Relaxed structures from a DFT study of BH2F adsorbed on Rh(111)

They can include metastable forms and reference structures, such as a clean host or a free molecule. Learned potentials proposed many of the starting structures, and made any amorphous part.

A slab (BFH2Rh64), relaxed in rev-vdW-DF2 with the first 32 atoms held:
68
Lattice="10.7803 0 0 -5.3901 9.336 0 0 0 25" pbc="T T F"
Rh 0 1.556 6
Rh 2.695 1.556 6
Rh 5.39 1.556 6
Rh 8.085 1.556 6
Rh -1.347 3.89 6
Rh 1.347 3.89 6
Rh 4.043 3.89 6
Rh 6.738 3.89 6
Rh -2.695 6.224 6
Rh 0 6.224 6
Rh 2.695 6.224 6
Rh 5.39 6.224 6
Rh -4.043 8.558 6
Rh -1.348 8.558 6
Rh 1.348 8.558 6
Rh 4.043 8.558 6
Rh 1.347 0.778 8.2
Rh 4.043 0.778 8.2
Rh 6.738 0.778 8.2
Rh 9.433 0.778 8.2
Rh 0 3.112 8.2
Rh 2.695 3.112 8.2
Rh 5.39 3.112 8.2
Rh 8.085 3.112 8.2
Rh -1.347 5.446 8.2
Rh 1.347 5.446 8.2
Rh 4.043 5.446 8.2
Rh 6.738 5.446 8.2
Rh -2.695 7.78 8.2
Rh 0 7.78 8.2
Rh 2.695 7.78 8.2
Rh 5.39 7.78 8.2
Rh 6.725 7.01 10.346
Rh 8.081 0.002 10.371
Rh 10.774 0.003 10.365
Rh 1.337 2.344 10.37
Rh 4.034 2.337 10.361
Rh 6.739 2.34 10.365
Rh 9.429 2.332 10.358
Rh -2.69 4.673 10.379
Rh -0.009 4.675 10.382
Rh 2.683 4.673 10.366
Rh 5.39 4.671 10.365
Rh -1.349 6.996 10.376
Rh 1.351 7.008 10.357
Rh 4.037 7.005 10.367
Rh -2.696 9.334 10.365
Rh -0.005 9.332 10.364
Rh -0.007 1.533 12.547
Rh 2.699 1.555 12.529
Rh 5.387 1.559 12.524
Rh 8.067 1.563 12.528
Rh 4.037 3.894 12.524
Rh 6.707 3.885 12.538
Rh 5.39 6.227 12.527
Rh -4.047 8.558 12.522
Rh -1.371 8.592 12.536
Rh 4.048 8.566 12.527
Rh -1.377 3.899 12.64
Rh 1.385 3.879 12.558
Rh -2.728 6.242 12.602
Rh -0.02 6.244 12.625
Rh 2.706 6.216 12.559
Rh 1.336 8.584 12.558
H -0.029 3.081 13.549
H 1.358 7.003 13.565
B -1.381 5.486 14.037
F -1.391 5.497 15.351

A slab (BFH2Rh64), relaxed in rev-vdW-DF2 with the first 32 atoms held:
68
Lattice="10.7803 0 0 -5.3901 9.336 0 0 0 25" pbc="T T F"
Rh 0 1.556 6
Rh 2.695 1.556 6
Rh 5.39 1.556 6
Rh 8.085 1.556 6
Rh -1.347 3.89 6
Rh 1.347 3.89 6
Rh 4.043 3.89 6
Rh 6.738 3.89 6
Rh -2.695 6.224 6
Rh 0 6.224 6
Rh 2.695 6.224 6
Rh 5.39 6.224 6
Rh -4.043 8.558 6
Rh -1.348 8.558 6
Rh 1.348 8.558 6
Rh 4.043 8.558 6
Rh 1.347 0.778 8.2
Rh 4.043 0.778 8.2
Rh 6.738 0.778 8.2
Rh 9.433 0.778 8.2
Rh 0 3.112 8.2
Rh 2.695 3.112 8.2
Rh 5.39 3.112 8.2
Rh 8.085 3.112 8.2
Rh -1.347 5.446 8.2
Rh 1.347 5.446 8.2
Rh 4.043 5.446 8.2
Rh 6.738 5.446 8.2
Rh -2.695 7.78 8.2
Rh 0 7.78 8.2
Rh 2.695 7.78 8.2
Rh 5.39 7.78 8.2
Rh 2.7 0.003 10.364
Rh 5.382 0.005 10.367
Rh 8.078 0.004 10.368
Rh 10.774 0.002 10.365
Rh 1.348 2.342 10.362
Rh 4.04 2.338 10.381
Rh 6.728 2.34 10.366
Rh 9.424 2.334 10.366
Rh 0 4.668 10.366
Rh 2.691 4.666 10.368
Rh 5.388 4.663 10.368
Rh 8.074 4.667 10.367
Rh -1.351 7.01 10.366
Rh 1.347 7.007 10.368
Rh 4.037 7.001 10.372
Rh 6.728 7.003 10.364
Rh -0.007 1.557 12.528
Rh -1.357 3.896 12.527
Rh 1.303 3.899 12.533
Rh 6.76 3.911 12.534
Rh -2.704 6.228 12.524
Rh -0.015 6.227 12.527
Rh -1.368 8.534 12.533
Rh -4.052 8.565 12.529
Rh 4.046 8.571 12.534
Rh 2.648 1.543 12.591
Rh 5.389 1.552 12.611
Rh 8.101 1.571 12.556
Rh 4.029 3.905 12.607
Rh 2.659 6.243 12.558
Rh 5.407 6.24 12.557
Rh 1.34 8.538 12.555
H 6.73 0.782 13.574
H 4.024 5.478 13.565
B 4.027 2.33 13.995
F 3.993 2.318 15.311

A slab (BFH2Rh64), relaxed in rev-vdW-DF2 with the first 32 atoms held:
68
Lattice="10.7803 0 0 -5.3901 9.336 0 0 0 25" pbc="T T F"
Rh 0 1.556 6
Rh 2.695 1.556 6
Rh 5.39 1.556 6
Rh 8.085 1.556 6
Rh -1.347 3.89 6
Rh 1.347 3.89 6
Rh 4.043 3.89 6
Rh 6.738 3.89 6
Rh -2.695 6.224 6
Rh 0 6.224 6
Rh 2.695 6.224 6
Rh 5.39 6.224 6
Rh -4.043 8.558 6
Rh -1.348 8.558 6
Rh 1.348 8.558 6
Rh 4.043 8.558 6
Rh 1.347 0.778 8.2
Rh 4.043 0.778 8.2
Rh 6.738 0.778 8.2
Rh 9.433 0.778 8.2
Rh 0 3.112 8.2
Rh 2.695 3.112 8.2
Rh 5.39 3.112 8.2
Rh 8.085 3.112 8.2
Rh -1.347 5.446 8.2
Rh 1.347 5.446 8.2
Rh 4.043 5.446 8.2
Rh 6.738 5.446 8.2
Rh -2.695 7.78 8.2
Rh 0 7.78 8.2
Rh 2.695 7.78 8.2
Rh 5.39 7.78 8.2
Rh 8.088 0.007 10.348
Rh 2.682 0.006 10.354
Rh 10.778 0.002 10.367
Rh -1.349 2.336 10.366
Rh 1.344 2.336 10.368
Rh 4.039 2.33 10.365
Rh 6.731 2.332 10.367
Rh -2.694 4.678 10.372
Rh -0.007 4.666 10.357
Rh 2.685 4.675 10.365
Rh 5.385 4.672 10.36
Rh -4.037 7.005 10.366
Rh -1.348 7.01 10.382
Rh 1.335 7.006 10.377
Rh 4.033 7.006 10.365
Rh -0.007 9.33 10.377
Rh -0.019 1.565 12.529
Rh 5.392 1.587 12.533
Rh 8.073 1.554 12.524
Rh -1.353 3.867 12.547
Rh 1.35 3.894 12.529
Rh 4.034 3.895 12.525
Rh 6.719 3.886 12.528
Rh 2.706 6.217 12.539
Rh 5.378 6.226 12.525
Rh 4.031 8.559 12.526
Rh 2.685 1.581 12.557
Rh -2.75 6.219 12.562
Rh 0.016 6.228 12.633
Rh -4.069 8.556 12.556
Rh -1.347 8.576 12.638
Rh 1.36 8.568 12.597
H -1.354 5.421 13.544
H 2.696 0 13.574
B 0.02 7.815 14.04
F 0.034 7.815 15.354

A slab (BFH2Rh64), relaxed in rev-vdW-DF2 with the first 32 atoms held:
68
Lattice="10.7803 0 0 -5.3901 9.336 0 0 0 25" pbc="T T F"
Rh 0 1.556 6
Rh 2.695 1.556 6
Rh 5.39 1.556 6
Rh 8.085 1.556 6
Rh -1.347 3.89 6
Rh 1.347 3.89 6
Rh 4.043 3.89 6
Rh 6.738 3.89 6
Rh -2.695 6.224 6
Rh 0 6.224 6
Rh 2.695 6.224 6
Rh 5.39 6.224 6
Rh -4.043 8.558 6
Rh -1.348 8.558 6
Rh 1.348 8.558 6
Rh 4.043 8.558 6
Rh 1.347 0.778 8.2
Rh 4.043 0.778 8.2
Rh 6.738 0.778 8.2
Rh 9.433 0.778 8.2
Rh 0 3.112 8.2
Rh 2.695 3.112 8.2
Rh 5.39 3.112 8.2
Rh 8.085 3.112 8.2
Rh -1.347 5.446 8.2
Rh 1.347 5.446 8.2
Rh 4.043 5.446 8.2
Rh 6.738 5.446 8.2
Rh -2.695 7.78 8.2
Rh 0 7.78 8.2
Rh 2.695 7.78 8.2
Rh 5.39 7.78 8.2
Rh 2.696 4.675 10.349
Rh 2.685 0.006 10.364
Rh 5.383 0.004 10.361
Rh 8.086 0.009 10.365
Rh -1.345 2.341 10.376
Rh 1.336 2.339 10.376
Rh 4.031 2.337 10.364
Rh 6.741 2.338 10.366
Rh -0.007 4.663 10.376
Rh 5.388 4.672 10.367
Rh 8.072 4.676 10.357
Rh -1.351 6.998 10.366
Rh 1.339 6.998 10.364
Rh 4.041 7.005 10.371
Rh 6.734 7.005 10.368
Rh 5.385 9.331 10.359
Rh 8.044 1.545 12.53
Rh 2.716 1.557 12.535
Rh 5.379 1.56 12.524
Rh 4.027 3.892 12.524
Rh 2.679 6.223 12.526
Rh 5.367 6.22 12.527
Rh 0.001 6.256 12.533
Rh -1.356 8.563 12.526
Rh 1.343 8.559 12.523
Rh -0.006 1.569 12.626
Rh -1.351 3.892 12.637
Rh 1.354 3.899 12.601
Rh 6.708 3.886 12.559
Rh -2.706 6.249 12.558
Rh -4.027 8.553 12.561
Rh 4.011 8.558 12.56
H -2.692 4.666 13.573
H -5.381 9.319 13.561
B 0.001 3.125 14.048
F 0.031 3.135 15.362

A slab (BFH2Rh64), relaxed in rev-vdW-DF2 with the first 32 atoms held:
68
Lattice="10.7803 0 0 -5.3901 9.336 0 0 0 25" pbc="T T F"
Rh 0 1.556 6
Rh 2.695 1.556 6
Rh 5.39 1.556 6
Rh 8.085 1.556 6
Rh -1.347 3.89 6
Rh 1.347 3.89 6
Rh 4.043 3.89 6
Rh 6.738 3.89 6
Rh -2.695 6.224 6
Rh 0 6.224 6
Rh 2.695 6.224 6
Rh 5.39 6.224 6
Rh -4.043 8.558 6
Rh -1.348 8.558 6
Rh 1.348 8.558 6
Rh 4.043 8.558 6
Rh 1.347 0.778 8.2
Rh 4.043 0.778 8.2
Rh 6.738 0.778 8.2
Rh 9.433 0.778 8.2
Rh 0 3.112 8.2
Rh 2.695 3.112 8.2
Rh 5.39 3.112 8.2
Rh 8.085 3.112 8.2
Rh -1.347 5.446 8.2
Rh 1.347 5.446 8.2
Rh 4.043 5.446 8.2
Rh 6.738 5.446 8.2
Rh -2.695 7.78 8.2
Rh 0 7.78 8.2
Rh 2.695 7.78 8.2
Rh 5.39 7.78 8.2
Rh 2.688 0.005 10.368
Rh 5.388 0.006 10.372
Rh 8.088 0.005 10.368
Rh 10.77 0.006 10.366
Rh 1.339 2.339 10.367
Rh 4.038 2.332 10.368
Rh 6.737 2.339 10.368
Rh 9.428 2.334 10.382
Rh -0.001 4.662 10.364
Rh 2.686 4.668 10.366
Rh 5.39 4.668 10.366
Rh 8.078 4.663 10.362
Rh -4.047 7.009 10.366
Rh -1.353 7.006 10.366
Rh 1.341 7.009 10.364
Rh 4.038 7.012 10.367
Rh 1.358 3.92 12.533
Rh 4.033 3.902 12.527
Rh 6.708 3.924 12.533
Rh -2.7 6.23 12.529
Rh -0.011 6.23 12.529
Rh 2.687 6.23 12.524
Rh 5.38 6.23 12.527
Rh -1.357 8.549 12.534
Rh 4.036 8.529 12.534
Rh 0.003 1.559 12.611
Rh 2.708 1.574 12.554
Rh 5.356 1.578 12.558
Rh 8.066 1.561 12.606
Rh -1.36 3.938 12.591
Rh -4.048 8.537 12.556
Rh 1.342 8.535 12.557
H 1.34 0.782 13.573
H 6.702 0.779 13.565
B -1.353 2.353 13.995
F -1.36 2.385 15.311

A slab (BFH2Rh64), relaxed in rev-vdW-DF2 with the first 32 atoms held:
68
Lattice="10.7803 0 0 -5.3901 9.336 0 0 0 25" pbc="T T F"
Rh 0 1.556 6
Rh 2.695 1.556 6
Rh 5.39 1.556 6
Rh 8.085 1.556 6
Rh -1.347 3.89 6
Rh 1.347 3.89 6
Rh 4.043 3.89 6
Rh 6.738 3.89 6
Rh -2.695 6.224 6
Rh 0 6.224 6
Rh 2.695 6.224 6
Rh 5.39 6.224 6
Rh -4.043 8.558 6
Rh -1.348 8.558 6
Rh 1.348 8.558 6
Rh 4.043 8.558 6
Rh 1.347 0.778 8.2
Rh 4.043 0.778 8.2
Rh 6.738 0.778 8.2
Rh 9.433 0.778 8.2
Rh 0 3.112 8.2
Rh 2.695 3.112 8.2
Rh 5.39 3.112 8.2
Rh 8.085 3.112 8.2
Rh -1.347 5.446 8.2
Rh 1.347 5.446 8.2
Rh 4.043 5.446 8.2
Rh 6.738 5.446 8.2
Rh -2.695 7.78 8.2
Rh 0 7.78 8.2
Rh 2.695 7.78 8.2
Rh 5.39 7.78 8.2
Rh 2.689 0.004 10.367
Rh 5.384 0.004 10.366
Rh 8.079 0.003 10.366
Rh 10.774 0.004 10.367
Rh 1.342 2.338 10.367
Rh 4.037 2.338 10.367
Rh 6.732 2.338 10.367
Rh 9.427 2.337 10.367
Rh -0.006 4.672 10.367
Rh 2.689 4.671 10.367
Rh 5.384 4.671 10.367
Rh 8.079 4.672 10.367
Rh -1.354 7.005 10.367
Rh 1.342 7.006 10.366
Rh 4.037 7.005 10.367
Rh 6.732 7.006 10.367
Rh -0.008 1.561 12.534
Rh 2.687 1.561 12.534
Rh 5.382 1.56 12.533
Rh 8.077 1.56 12.532
Rh -1.354 3.894 12.533
Rh 1.34 3.895 12.534
Rh 4.035 3.895 12.535
Rh 6.73 3.894 12.534
Rh -2.703 6.23 12.534
Rh -0.007 6.229 12.533
Rh 2.686 6.229 12.532
Rh 5.381 6.23 12.532
Rh -4.051 8.564 12.533
Rh -1.356 8.563 12.533
Rh 1.339 8.563 12.533
Rh 4.034 8.564 12.532
F 6.841 5.518 15.759
B 7.383 5.22 16.936
H 7.108 4.158 17.422
H -2.673 6.037 17.438
